Relaxed structures from a DFT study of an O vacancy near the interface of Al2O3 on Al0.25Ga0.75N(0001)

They can include metastable forms and reference structures, such as a clean host or a free molecule. Learned potentials proposed many of the starting structures, and made any amorphous part.

A periodic cell (Al71Ga56H4N75O78, charge -2), relaxed in r2SCAN:
284
Lattice="11.4785 0 0 -0.4415 11.47 0 -0.3357 -0.4538 23.5157" pbc="T T T"
N 3.49 0.881 -0.001
N 5.571 3.175 0.011
N 7.842 5.512 0.028
N 0.796 10.088 0.045
N 8.712 2.397 0.133
N 2.523 3.998 0.109
N 10.94 4.797 0.1
N 0.35 1.683 0.176
N 4.71 6.292 0.174
N 6.92 8.594 0.183
N 3.951 9.326 0.239
N 6.53 0.164 0.302
N 1.73 7.079 0.251
N 10.018 7.846 0.288
N 9.106 10.924 0.317
Al 5.169 1.456 0.717
Ga 2.175 2.175 0.715
Ga 10.468 3.005 0.737
Ga 7.343 3.721 0.674
Ga 2.559 10.618 0.75
Ga 4.317 4.466 0.753
Ga 1.213 5.254 0.795
Ga 9.572 6.01 0.799
Ga 6.529 6.77 0.77
Al 3.481 7.571 0.827
Ga 0.337 8.346 0.819
Ga 10.953 11.34 0.795
Al 8.276 0.719 0.873
Ga 8.665 9.095 0.896
Al 5.663 9.837 0.85
N 8.23 0.685 2.748
N 5.165 1.393 2.658
N 2.148 2.166 2.687
N 10.508 2.969 2.688
N 7.39 3.731 2.667
N 4.309 4.491 2.709
N 1.231 5.306 2.744
N 9.601 6.016 2.749
N 6.515 6.798 2.721
N 3.39 7.558 2.713
N 5.655 9.893 2.735
N 2.546 10.668 2.708
N 10.941 11.372 2.737
N 0.384 8.303 2.768
N 8.719 9.093 2.809
Al 6.495 0.183 3.334
Al 3.437 0.93 3.328
Ga 0.359 1.698 3.348
Ga 8.728 2.478 3.347
Ga 5.631 3.195 3.313
Ga 2.541 3.975 3.335
Ga 4.744 6.282 3.346
Ga 3.862 9.363 3.34
Ga 10.941 4.746 3.372
Ga 7.824 5.504 3.354
Al 1.675 7.046 3.361
Ga 10.063 7.808 3.378
Ga 6.947 8.579 3.4
Ga 0.801 10.112 3.385
Ga 9.157 10.895 3.389
N 6.518 0.176 5.234
N 3.403 0.893 5.246
N 0.308 1.722 5.308
N 8.781 2.476 5.306
N 5.643 3.212 5.273
N 2.543 3.976 5.288
N 10.922 4.704 5.333
N 7.806 5.545 5.308
N 4.793 6.315 5.305
N 1.661 7.036 5.261
N 10.031 7.838 5.33
N 3.836 9.385 5.292
N 0.823 10.126 5.335
N 9.167 10.836 5.342
N 6.987 8.559 5.352
Ga 8.282 0.681 5.925
Ga 5.173 1.428 5.901
Ga 2.096 2.192 5.941
Al 10.501 2.957 5.944
Ga 7.413 3.732 5.917
Ga 4.317 4.505 5.889
Ga 1.221 5.254 5.945
Ga 9.603 6.024 5.92
Al 6.526 6.806 5.909
Ga 3.424 7.58 5.914
Ga 0.345 8.326 5.935
Al 8.731 9.085 5.929
Ga 5.629 9.867 5.914
Al 2.548 10.63 5.919
Ga 11.386 -0.082 5.958
N 4.27 4.495 7.835
N 6.532 6.807 7.799
N 8.752 9.099 7.827
N 2.569 10.605 7.823
N -0.058 -0.049 7.922
N 8.283 0.707 7.888
N 5.16 1.446 7.856
N 2.057 2.228 7.927
N 10.495 2.901 7.857
N 7.44 3.699 7.876
N 1.254 5.224 7.926
N 9.618 6.011 7.866
N 3.432 7.626 7.872
N 0.347 8.316 7.888
N 5.583 9.876 7.867
Ga 5.629 3.236 8.443
Ga 4.756 6.3 8.416
Ga 6.962 8.618 8.442
Ga 6.502 0.192 8.505
Ga 3.396 0.92 8.512
Al 0.33 1.691 8.542
Al 8.749 2.447 8.465
Al 2.572 3.969 8.481
Ga 10.911 4.717 8.506
Ga 7.841 5.524 8.472
Ga 1.678 7.051 8.511
Ga 10.058 7.792 8.509
Al 3.856 9.379 8.474
Ga 0.809 10.096 8.538
Ga 9.195 10.886 8.501
N 4.769 6.28 10.342
N 8.779 2.465 10.355
N 5.608 3.27 10.389
N 2.661 3.979 10.399
N 7.815 5.537 10.428
N 6.938 8.698 10.383
N 3.858 9.416 10.377
N 6.465 0.203 10.475
N 3.373 0.886 10.493
N 0.303 1.685 10.498
N 10.878 4.691 10.487
N 1.694 7.027 10.495
N 10.062 7.759 10.465
N 0.855 10.047 10.512
N 9.218 10.882 10.454
Ga 7.41 3.716 10.925
Ga 1.236 5.196 10.893
Ga 5.126 1.512 11.038
Al 10.46 2.93 11.048
Al 4.387 4.564 10.99
Ga 6.506 6.865 10.96
Ga 3.493 7.597 10.98
Ga 8.75 9.106 11.001
Al 5.597 9.908 10.993
Ga 8.285 0.681 11.066
Ga 2.086 2.227 11.063
Al 2.555 10.599 11.121
Ga -0.055 -0.181 11.187
Ga 9.545 6.006 11.182
Ga 0.342 8.257 11.151
H 8.315 0.699 12.602
O 1.162 4.984 12.733
O 6.595 7.337 12.736
O 5.346 9.898 12.74
O 7.344 3.37 12.771
O 4.75 4.768 12.757
O 3.874 7.477 12.793
O 9.062 8.965 12.835
O 4.744 2.03 12.872
O 10.413 2.972 12.885
O 2.598 10.784 12.926
O 1.877 2.418 13.002
O 8.992 6.106 13.03
O -0.243 10.726 13.006
O 0.229 7.882 13.073
Al 5.698 3.397 13.634
Al 8.154 7.646 13.557
Al 0.528 3.547 13.667
Al 5.321 8.283 13.701
Al 8.773 2.856 13.755
Al 3.987 6.027 13.811
Al 0.833 6.373 13.787
Al 4.179 10.727 13.836
Al 10.575 9.196 13.946
Al 3.327 2.177 13.997
Al 1.146 11.164 14.192
O 8.686 1.288 14.635
O -0.369 5.37 14.617
O 2.403 6.169 14.665
O 5.548 0.395 14.828
Al 9.329 5.707 14.807
O 6.963 8.556 14.766
O 4.143 3.561 14.855
O 5.099 6.767 14.935
O 4.25 9.301 14.879
O 3.097 0.706 15.015
O 9.591 7.607 15.003
O 0.438 0.812 15.061
O 6.675 2.918 15.112
O 9.027 3.951 15.074
O 0.765 9.668 15.141
O 9.48 10.197 15.127
Al 10.168 0.451 15.258
Al 7.043 1.091 15.447
O 0.86 3.362 15.407
O 7.52 5.847 15.552
Al 8.007 9.543 15.846
Al 6.508 7.233 16.024
Al 7.496 4.139 16.204
Al -0.116 4.746 16.335
Al 4.507 0.755 16.361
Al 2.356 6.35 16.431
O 7.27 11.01 16.412
Al 0.553 1.932 16.554
Al 4.361 3.872 16.6
Al 4.035 9.024 16.57
O 2.517 8.098 16.745
O 10.306 1.286 16.783
O 9.747 5.703 16.833
Al 0.996 9.122 16.784
O 0.747 6.132 16.905
Al 9.647 7.485 16.912
O 7.986 8.178 16.992
O 6.149 1.333 17.053
O 3.818 2.275 17.134
O 5.317 7.944 17.241
O 5.937 4.424 17.262
O 3.278 5.124 17.302
O 10.814 8.78 17.309
O 3.953 10.659 17.299
O -0.214 3.411 17.55
O 8.485 3.714 17.694
Al 7.166 0.281 17.94
O 1.509 1.321 17.985
Al 9.611 2.392 17.956
O 1.581 9.811 18.368
Al 9.081 5.267 18.565
O 8.485 1.115 18.651
Al 3.268 2.239 18.815
O 9.717 7.139 18.875
Al 5.09 7.581 18.973
Al 10.27 9.205 18.99
Al 1.52 -0.082 19.1
Al 5.888 4.548 19.093
O 5.902 10.685 19.082
O 2.096 3.595 19.197
Al 2.921 5.222 19.247
O 8.672 10.029 19.189
Al 4.082 10.572 19.217
O -0.635 10.923 19.167
Al 0.271 3.376 19.336
O 4.648 5.921 19.319
O 3.756 8.729 19.259
O 1.686 6.563 19.37
O 3.399 0.528 19.456
O 10.561 2.063 19.481
O 4.777 3.183 19.521
O 10.642 4.856 19.482
Al 1.954 8.367 19.528
Al 9.845 0.39 19.559
O 7.536 5.172 19.598
Al -0.189 6.586 19.705
Al 7.111 9.59 19.725
O 6.563 7.967 19.795
O 0.13 8.43 19.947
O 1.578 -0.347 21.005
O 6.697 1.97 21.192
O 0.533 3.554 21.208
O 3.042 5.035 21.164
O 3.981 10.534 21.176
O 9.279 0.522 21.277
O 2.058 8.595 21.339
O 3.379 2.199 21.408
Al 5.209 2.825 21.42
O 5.779 4.643 21.382
O 10.747 6.302 21.447
Al 3.171 0.372 21.549
O 8.914 3.752 21.451
Al 7.569 5.042 21.527
O 7.201 9.69 21.489
O 4.843 7.565 21.561
O 10.017 9.219 21.585
Al 0.462 9.511 21.623
Al 10.564 4.475 21.712
Al 8.314 2.024 21.756
Al 2.225 3.559 21.751
Al 4.478 5.818 21.824
Al 6.705 7.938 21.758
Al 3.688 8.92 21.894
Al 9.487 7.463 21.964
Al 8.731 10.389 22.018
H 0.01 1.203 22.669
H 1.365 6.643 22.745
H 6.227 -0.311 22.792

A periodic cell (Al71Ga56H4N75O78), relaxed in r2SCAN:
284
Lattice="11.4785 0 0 -0.4415 11.47 0 -0.3357 -0.4538 23.5157" pbc="T T T"
N 3.485 0.884 0.015
N 5.572 3.178 0.035
N 7.842 5.513 0.042
N 8.714 2.398 0.148
N 2.524 3.999 0.12
N 10.94 4.795 0.11
N 0.793 10.088 0.057
N 0.349 1.682 0.193
N 4.709 6.291 0.192
N 6.922 8.592 0.192
N 3.946 9.326 0.249
N 6.529 0.165 0.314
N 1.726 7.078 0.267
N 10.014 7.842 0.3
N 9.106 10.922 0.327
Al 5.168 1.457 0.725
Ga 2.175 2.177 0.72
Ga 10.469 3.006 0.745
Ga 7.343 3.719 0.677
Ga 4.316 4.466 0.761
Ga 1.212 5.253 0.799
Ga 9.572 6.007 0.802
Ga 6.528 6.77 0.776
Al 3.478 7.572 0.836
Ga 0.333 8.346 0.824
Ga 2.558 10.618 0.753
Ga 10.95 11.337 0.8
Al 8.276 0.719 0.879
Ga 8.664 9.095 0.9
Al 5.66 9.838 0.856
N 5.164 1.393 2.67
N 2.146 2.168 2.697
N 10.508 2.969 2.7
N 7.391 3.73 2.677
N 4.308 4.491 2.722
N 6.515 6.797 2.731
N 3.389 7.558 2.725
N 5.653 9.893 2.744
N 2.544 10.667 2.716
N 10.941 11.371 2.745
N 8.232 0.684 2.758
N 1.231 5.303 2.752
N 9.603 6.013 2.756
N 0.382 8.303 2.775
N 8.718 9.092 2.817
Al 6.495 0.184 3.338
Al 3.435 0.93 3.332
Ga 0.358 1.697 3.35
Ga 8.727 2.477 3.349
Ga 5.631 3.195 3.314
Ga 2.54 3.975 3.338
Ga 4.743 6.283 3.348
Ga 3.861 9.363 3.342
Ga 10.942 4.746 3.375
Ga 7.825 5.503 3.355
Al 1.672 7.045 3.365
Ga 10.062 7.806 3.378
Ga 6.945 8.58 3.401
Ga 0.8 10.111 3.386
Ga 9.157 10.893 3.39
N 6.516 0.178 5.24
N 3.4 0.895 5.251
N 0.308 1.722 5.31
N 8.779 2.477 5.31
N 5.641 3.214 5.275
N 2.539 3.976 5.293
N 10.923 4.705 5.337
N 7.806 5.544 5.309
N 4.791 6.314 5.307
N 1.659 7.036 5.267
N 10.03 7.837 5.33
N 3.835 9.386 5.296
N 0.821 10.125 5.337
N 9.167 10.839 5.344
N 6.984 8.561 5.354
Ga 8.281 0.68 5.923
Ga 5.171 1.429 5.9
Ga 2.094 2.191 5.942
Al 10.5 2.957 5.945
Ga 7.411 3.733 5.915
Ga 4.316 4.506 5.887
Ga 1.218 5.255 5.946
Ga 9.602 6.025 5.918
Al 6.526 6.805 5.907
Ga 3.424 7.58 5.912
Ga 0.343 8.326 5.933
Al 8.73 9.085 5.927
Ga 5.628 9.867 5.912
Al 2.546 10.631 5.921
Ga 11.386 -0.083 5.957
N 4.27 4.495 7.83
N 6.533 6.807 7.796
N 8.753 9.097 7.825
N 2.566 10.607 7.824
N -0.058 -0.051 7.918
N 8.285 0.706 7.885
N 5.159 1.446 7.852
N 2.058 2.228 7.923
N 10.497 2.904 7.858
N 7.439 3.699 7.871
N 1.251 5.225 7.924
N 9.617 6.011 7.862
N 3.432 7.623 7.867
N 0.347 8.315 7.884
N 5.584 9.875 7.862
Ga 5.628 3.236 8.44
Ga 4.758 6.299 8.413
Ga 6.962 8.618 8.44
Ga 6.501 0.192 8.501
Ga 3.395 0.922 8.511
Al 0.331 1.689 8.542
Al 8.749 2.448 8.465
Al 2.573 3.969 8.478
Ga 10.907 4.719 8.505
Ga 7.84 5.523 8.468
Ga 1.679 7.053 8.506
Ga 10.057 7.793 8.506
Al 3.855 9.378 8.471
Ga 0.808 10.095 8.536
Ga 9.194 10.884 8.499
N 4.769 6.28 10.334
N 8.778 2.466 10.351
N 5.606 3.271 10.379
N 2.655 3.981 10.391
N 7.814 5.536 10.419
N 6.939 8.697 10.376
N 3.856 9.415 10.37
N 9.216 10.883 10.447
N 6.461 0.205 10.466
N 3.369 0.891 10.484
N 0.305 1.683 10.495
N 10.878 4.696 10.479
N 1.695 7.03 10.482
N 10.063 7.759 10.455
N 0.852 10.046 10.503
Ga 7.408 3.715 10.923
Ga 1.237 5.201 10.891
Ga 5.125 1.515 11.033
Al 10.46 2.93 11.049
Al 4.386 4.563 10.988
Ga 6.505 6.864 10.96
Ga 3.497 7.598 10.977
Ga 8.749 9.107 11.002
Al 5.597 9.907 10.992
Ga 8.281 0.683 11.067
Ga 2.086 2.23 11.068
Ga 0.341 8.257 11.145
Al 2.555 10.6 11.117
Ga -0.058 -0.183 11.187
Ga 9.542 6.009 11.175
H 8.311 0.684 12.602
O 4.748 4.767 12.749
O 1.168 4.994 12.722
O 6.604 7.338 12.729
O 5.343 9.903 12.734
O 7.344 3.37 12.76
O 3.879 7.477 12.782
O 9.073 8.96 12.825
O 4.74 2.029 12.856
O 10.411 2.98 12.877
O 2.598 10.784 12.914
O 1.876 2.428 12.992
O 9.009 6.104 13.011
O 0.239 7.878 13.05
O -0.239 10.729 12.993
Al 5.698 3.393 13.633
Al 8.163 7.644 13.558
Al 0.52 3.567 13.673
Al 5.328 8.288 13.701
Al 8.769 2.854 13.758
Al 3.995 6.03 13.807
Al 0.842 6.376 13.787
Al 4.176 10.731 13.837
Al 10.581 9.194 13.949
Al 3.324 2.175 13.993
Al 1.147 11.16 14.193
O 8.691 1.282 14.626
O -0.358 5.352 14.601
O 2.412 6.171 14.658
O 5.551 0.402 14.822
O 4.15 3.554 14.848
Al 9.34 5.702 14.801
O 6.972 8.558 14.758
O 5.108 6.771 14.926
O 4.254 9.303 14.875
O 3.101 0.698 15.002
O 9.608 7.6 14.989
O 0.442 0.804 15.065
O 6.688 2.918 15.1
O 9.036 3.949 15.071
O 0.758 9.652 15.127
O 9.482 10.194 15.121
Al 10.169 0.448 15.264
Al 7.049 1.089 15.445
O 0.868 3.357 15.407
O 7.53 5.85 15.532
Al 8.008 9.545 15.846
Al 6.517 7.233 16.019
Al 7.504 4.142 16.198
Al -0.107 4.745 16.337
Al 4.515 0.757 16.361
Al 2.365 6.355 16.427
O 7.274 11.013 16.415
Al 0.556 1.932 16.558
Al 4.362 3.872 16.595
Al 4.042 9.028 16.567
O 2.525 8.103 16.741
O 10.308 1.291 16.785
O 9.755 5.699 16.828
Al 0.999 9.116 16.78
O 0.748 6.148 16.879
Al 9.656 7.481 16.906
O 6.154 1.338 17.049
O 7.995 8.172 16.984
O 3.82 2.275 17.13
O 5.324 7.945 17.238
O 5.939 4.431 17.251
O 3.277 5.122 17.301
O 10.816 8.78 17.307
O 3.956 10.662 17.302
O -0.205 3.416 17.556
O 8.486 3.719 17.695
Al 7.166 0.285 17.942
O 1.517 1.324 17.993
Al 9.61 2.393 17.961
O 1.58 9.808 18.369
Al 9.086 5.266 18.568
O 8.485 1.115 18.659
Al 3.261 2.234 18.807
O 9.721 7.13 18.877
Al 5.09 7.581 18.967
Al 10.274 9.208 18.985
Al 1.521 -0.085 19.104
Al 5.89 4.549 19.079
O 5.903 10.688 19.088
O 2.102 3.594 19.212
Al 2.922 5.223 19.248
O 8.676 10.026 19.205
Al 4.084 10.572 19.22
O -0.633 10.924 19.174
Al 0.276 3.371 19.341
O 4.65 5.921 19.323
O 3.757 8.728 19.272
O 1.683 6.562 19.368
O 3.398 0.528 19.471
O 10.561 2.064 19.487
O 4.783 3.186 19.528
O 10.643 4.851 19.503
Al 1.953 8.366 19.531
Al 9.847 0.392 19.565
O 7.536 5.166 19.608
Al -0.187 6.586 19.713
Al 7.11 9.592 19.729
O 6.554 7.969 19.811
O 0.125 8.433 19.956
O 1.577 -0.351 21.018
O 6.697 1.974 21.217
O 0.537 3.54 21.222
O 3.039 5.039 21.176
O 3.981 10.534 21.192
O 9.286 0.521 21.29
O 2.053 8.585 21.349
O 3.39 2.2 21.429
Al 5.209 2.834 21.413
O 5.783 4.654 21.408
O 8.918 3.747 21.467
Al 7.577 5.029 21.526
O 10.76 6.3 21.462
O 7.205 9.686 21.498
Al 3.172 0.372 21.55
O 4.842 7.561 21.586
O 10.008 9.2 21.607
Al 0.459 9.503 21.624
Al 10.57 4.471 21.707
Al 8.318 2.021 21.765
Al 2.229 3.558 21.754
Al 4.472 5.816 21.836
Al 6.682 7.954 21.762
Al 3.681 8.919 21.898
Al 9.491 7.446 21.972
Al 8.734 10.387 22.023
H 0.008 1.205 22.687
H 6.224 -0.309 22.803
H 1.36 6.644 22.761

A periodic cell (Al71Ga56H4N75O78, charge +2), relaxed in r2SCAN:
284
Lattice="11.4785 0 0 -0.4415 11.47 0 -0.3357 -0.4538 23.5157" pbc="T T T"
N 3.532 0.919 0.044
N 5.611 3.183 0.038
N 2.554 4.014 0.13
N 11.018 4.81 0.074
N 6.942 8.572 0.081
N 0.382 1.713 0.207
N 8.773 2.388 0.163
N 4.707 6.317 0.202
N 0.852 10.201 0.192
N 6.564 0.168 0.297
N 1.762 7.121 0.256
N 3.945 9.367 0.258
N 9.137 10.926 0.295
Ga 9.637 6.046 0.637
Ga 7.393 3.714 0.68
Ga 6.555 6.729 0.706
Al 5.207 1.477 0.762
Ga 2.204 2.206 0.759
Ga 10.521 3.048 0.764
Ga 4.34 4.478 0.774
Ga 1.256 5.282 0.811
Ga 0.393 8.396 0.837
Ga 8.736 9.073 0.774
Al 8.313 0.714 0.884
Al 3.501 7.603 0.864
Al 5.677 9.845 0.853
Ga 2.627 10.686 0.862
Ga 10.947 11.407 0.87
N 9.634 6.055 2.63
N 8.257 0.688 2.749
N 5.198 1.407 2.683
N 2.173 2.185 2.719
N 10.536 2.996 2.703
N 7.426 3.747 2.653
N 4.336 4.503 2.72
N 6.548 6.803 2.66
N 3.414 7.582 2.735
N 8.755 9.084 2.704
N 5.689 9.895 2.722
N 1.262 5.328 2.751
N 0.4 8.327 2.755
N 2.585 10.693 2.78
N 10.952 11.402 2.782
Al 6.525 0.189 3.348
Ga 8.757 2.486 3.35
Ga 5.665 3.216 3.325
Ga 10.957 4.787 3.349
Ga 7.872 5.529 3.312
Ga 4.779 6.298 3.34
Al 3.468 0.962 3.378
Ga 0.381 1.731 3.384
Ga 2.566 3.999 3.357
Al 1.697 7.065 3.375
Ga 10.078 7.814 3.354
Ga 6.989 8.576 3.364
Ga 3.9 9.372 3.377
Ga 0.819 10.136 3.409
Ga 9.168 10.882 3.384
N 6.533 0.183 5.239
N 3.421 0.916 5.278
N 0.325 1.74 5.327
N 8.794 2.486 5.301
N 5.662 3.228 5.274
N 2.555 3.995 5.3
N 10.932 4.729 5.311
N 7.832 5.56 5.267
N 4.813 6.327 5.292
N 1.674 7.055 5.265
N 10.045 7.85 5.3
N 7.01 8.567 5.316
N 3.86 9.396 5.311
N 0.838 10.136 5.344
N 9.178 10.837 5.329
Ga 8.297 0.688 5.924
Ga 5.198 1.442 5.915
Al 10.511 2.98 5.944
Ga 7.432 3.752 5.91
Ga 4.335 4.521 5.894
Ga 1.227 5.272 5.947
Ga 9.616 6.041 5.915
Al 6.548 6.814 5.895
Ga 3.441 7.587 5.921
Ga 0.355 8.337 5.941
Al 8.745 9.089 5.927
Ga 5.655 9.871 5.921
Al 2.566 10.643 5.936
Ga -0.083 -0.072 5.96
Ga 2.112 2.211 5.963
N 4.277 4.505 7.834
N 6.542 6.813 7.784
N 8.758 9.101 7.82
N 2.577 10.612 7.832
N -0.054 -0.043 7.916
N 8.293 0.713 7.881
N 5.177 1.454 7.861
N 2.069 2.24 7.936
N 10.502 2.921 7.855
N 7.447 3.714 7.862
N 1.253 5.236 7.922
N 9.623 6.024 7.855
N 3.434 7.626 7.871
N 0.351 8.322 7.887
N 5.594 9.876 7.867
Ga 5.638 3.247 8.445
Ga 4.766 6.309 8.418
Ga 6.97 8.618 8.447
Ga 6.512 0.193 8.512
Ga 3.41 0.928 8.512
Al 0.334 1.701 8.535
Al 8.752 2.458 8.461
Al 2.575 3.987 8.488
Ga 10.91 4.734 8.51
Ga 7.847 5.534 8.471
Ga 1.68 7.057 8.518
Ga 10.061 7.801 8.514
Al 3.861 9.378 8.482
Ga 0.815 10.103 8.536
Ga 9.198 10.889 8.498
N 8.771 2.47 10.348
N 4.763 6.287 10.338
N 5.605 3.279 10.385
N 2.644 3.997 10.407
N 7.814 5.543 10.423
N 6.937 8.691 10.383
N 3.849 9.405 10.384
N 9.212 10.886 10.444
N 6.462 0.197 10.481
N 3.38 0.892 10.484
N 0.304 1.693 10.487
N 10.868 4.706 10.485
N 1.679 7.027 10.501
N 10.058 7.767 10.463
N 0.852 10.055 10.503
Ga 7.407 3.723 10.924
Ga 1.218 5.202 10.926
Ga 5.134 1.519 11.038
Ga 2.094 2.228 11.035
Al 10.453 2.937 11.034
Al 4.381 4.574 10.995
Ga 6.497 6.861 10.966
Ga 3.482 7.586 11.001
Ga 8.74 9.111 11.003
Al 5.593 9.893 11.001
Ga 8.282 0.686 11.069
Ga 0.334 8.27 11.148
Al 2.554 10.605 11.119
Ga -0.062 -0.171 11.164
Ga 9.534 6.02 11.192
H 8.329 0.702 12.604
O 6.558 7.307 12.744
O 5.316 9.841 12.742
O 7.346 3.391 12.77
O 4.721 4.773 12.755
O 1.082 4.981 12.778
O 3.789 7.41 12.822
O 9.025 8.966 12.836
O 4.758 2.039 12.866
O 10.415 2.968 12.87
O 2.588 10.809 12.924
O 1.9 2.393 12.975
O 9.005 6.128 13.037
O -0.252 10.751 12.977
O 0.199 7.913 13.07
Al 5.697 3.422 13.619
Al 0.554 3.452 13.629
Al 8.108 7.648 13.574
Al 8.776 2.866 13.744
Al 5.26 8.22 13.708
Al 0.793 6.4 13.807
Al 4.164 10.677 13.826
Al 3.895 5.963 13.873
Al 10.548 9.254 13.899
Al 3.347 2.172 13.986
Al 1.57 -0.261 14.181
O 8.658 1.308 14.637
O 5.498 0.369 14.817
O 4.091 3.613 14.828
O -0.393 5.601 14.787
Al 9.282 5.744 14.841
O 2.305 6.161 14.772
O 6.885 8.521 14.792
O 4.173 9.258 14.874
O 3.041 0.745 15.037
O 0.383 0.87 14.998
O 5.028 6.733 14.957
O 6.625 2.909 15.119
O 9.022 3.968 15.059
O 9.39 7.64 15.079
O 9.47 10.192 15.102
Al 10.123 0.444 15.244
O 0.734 9.729 15.152
Al 7.006 1.069 15.426
O 0.78 3.408 15.381
O 7.458 5.836 15.573
Al 8.005 9.48 15.813
Al 6.415 7.205 16.038
Al 7.475 4.124 16.193
Al 4.471 0.73 16.351
Al -0.219 4.727 16.366
O 7.269 10.973 16.356
Al 0.513 1.93 16.518
Al 4.334 3.894 16.568
Al 2.205 6.304 16.552
Al 3.943 8.974 16.554
O 10.295 1.181 16.811
O 9.661 5.647 16.843
O 2.394 8.071 16.78
Al 0.935 9.15 16.775
Al 9.484 7.428 17.01
O 6.118 1.258 17.055
O 3.836 2.288 17.114
O 7.862 8.223 17.11
O 5.908 4.433 17.257
O 3.25 5.117 17.32
O 0.654 5.978 17.295
O 5.219 7.914 17.281
O 10.769 8.687 17.3
O 3.889 10.616 17.3
O -0.271 3.33 17.515
O 8.427 3.639 17.695
Al 7.159 0.189 17.889
Al 9.571 2.324 17.937
O 1.5 1.356 17.975
O 1.465 9.798 18.426
Al 9.044 5.144 18.609
O 8.439 1.035 18.656
Al 3.318 2.251 18.79
O 9.584 6.923 18.881
Al 10.419 9.3 18.934
Al 4.983 7.558 18.999
O 5.951 10.527 19.04
Al 1.566 -0.007 19.106
Al 5.864 4.527 19.055
O 2.125 3.57 19.194
O 8.785 9.965 19.175
Al 4.105 10.55 19.187
O -0.571 10.97 19.242
Al 0.297 3.242 19.29
Al 2.924 5.202 19.256
O 4.636 5.886 19.345
Al -0.094 6.394 19.311
O 3.686 8.749 19.337
O 3.437 0.533 19.438
O 1.808 6.599 19.406
Al 9.835 0.36 19.533
O 10.516 2.009 19.463
O 10.659 4.708 19.453
O 4.825 3.143 19.555
Al 1.857 8.379 19.575
Al 7.225 9.394 19.551
O 7.511 5.014 19.704
O 6.483 7.855 19.911
O -0.026 8.192 19.88
O 1.611 -0.061 21.074
O 0.58 3.371 21.191
O 2.975 5.037 21.189
O 4.015 10.586 21.215
O 9.261 0.497 21.258
O 6.915 2.566 21.3
O -0.429 6.159 21.319
O 1.884 8.82 21.355
O 7.373 9.576 21.373
O 3.455 2.242 21.458
Al 5.175 2.938 21.469
O 9.124 3.663 21.463
Al 7.461 4.421 21.466
O 5.656 4.72 21.461
Al 3.257 0.464 21.594
O 4.644 7.625 21.58
O 10.289 9.47 21.596
Al 10.708 4.425 21.656
Al 10.395 7.677 21.723
Al 6.364 8.171 21.745
Al 8.504 2.018 21.807
Al 2.227 3.539 21.77
Al 4.372 5.849 21.856
Al 3.546 9.012 21.919
Al 0.568 9.954 21.863
Al 8.799 10.388 22.003
H 0.06 1.262 22.7
H 6.222 -0.302 22.788
H 1.402 6.63 22.75
N 7.556 5.052 23.407
N 9.776 7.443 23.504
